Relaxed surfaces of SrPd (Cmcm)

Miller indices refer to the conventional cell with roughly a = 4.2 Å, b = 11.3 Å, c = 4.5 Å. A slab's termination, or an adsorbate's site, needn't be the most stable one. Unless it was free, the lattice is the bulk crystal's, which may come from another functional.

A (010) slab (4 Pd and 4 Sr atoms), relaxed in RPBE:
8
Lattice="4.3389 0 0 0 4.6337 0 0 0 24.4038" pbc="T T F"
Sr 0 1.158 7.708
Pd 2.169 3.475 8.529
Pd 2.169 1.158 10.109
Sr 0 3.475 10.913
Sr 2.169 1.158 13.491
Pd 0 3.475 14.295
Pd 0 1.158 15.875
Sr 2.169 3.475 16.696

A (010) slab with H added as an adsorbate (1 H, 8 Pd and 8 Sr atoms), relaxed in RPBE with the first 8 atoms held:
17
Lattice="4.3389 4.6337 0 -4.3389 4.6337 0 0 0 24.4038" pbc="T T F"
Sr 0 1.158 6.458
Sr 0 5.792 6.458
Pd -2.169 3.475 7.279
Pd 2.169 3.475 7.279
Pd -2.169 5.792 8.859
Pd 2.169 5.792 8.859
Sr 0 3.475 9.663
Sr 0 8.109 9.663
Sr -2.167 5.853 12.231
Sr 2.167 5.853 12.231
Pd 0 3.557 13.007
Pd 0 8.133 13.074
Pd 0 1.227 14.575
Pd 0 5.954 14.75
Sr -2.108 3.583 15.448
Sr 2.108 3.583 15.448
H 0 5.122 16.202

A (010) slab with H added as an adsorbate (1 H, 8 Pd and 8 Sr atoms), relaxed in RPBE with the first 8 atoms held:
17
Lattice="4.3389 4.6337 0 -4.3389 4.6337 0 0 0 24.4038" pbc="T T F"
Sr 0 1.158 6.458
Sr 0 5.792 6.458
Pd -2.169 3.475 7.279
Pd 2.169 3.475 7.279
Pd -2.169 5.792 8.859
Pd 2.169 5.792 8.859
Sr 0 3.475 9.663
Sr 0 8.109 9.663
Sr -2.169 5.792 12.242
Sr 2.169 5.792 12.247
Pd 0 3.475 13.056
Pd 0 8.109 13.056
Pd 0.297 1.158 14.714
Pd -0.297 5.792 14.714
H -2.169 5.792 15.056
Sr -2.169 3.301 15.479
Sr 2.169 3.65 15.479

A (010) slab with CO added as an adsorbate (1 C, 1 O, 8 Pd and 8 Sr atoms), relaxed in RPBE with the first 8 atoms held:
18
Lattice="4.3389 4.6337 0 -4.3389 4.6337 0 0 0 24.4038" pbc="T T F"
Sr 0 1.158 6.458
Sr 0 5.792 6.458
Pd -2.169 3.475 7.279
Pd 2.169 3.475 7.279
Pd -2.169 5.792 8.859
Pd 2.169 5.792 8.859
Sr 0 3.475 9.663
Sr 0 8.109 9.663
Sr -2.166 5.788 12.222
Sr 2.162 5.805 12.257
Pd -0.013 3.403 13.129
Pd -0.012 8.177 13.1
Pd -0.033 5.801 14.564
Pd -0.016 1.136 14.808
Sr 2.134 3.459 15.466
Sr -2.196 3.493 15.58
C -0.04 1.52 16.699
O -0.772 2.029 17.522
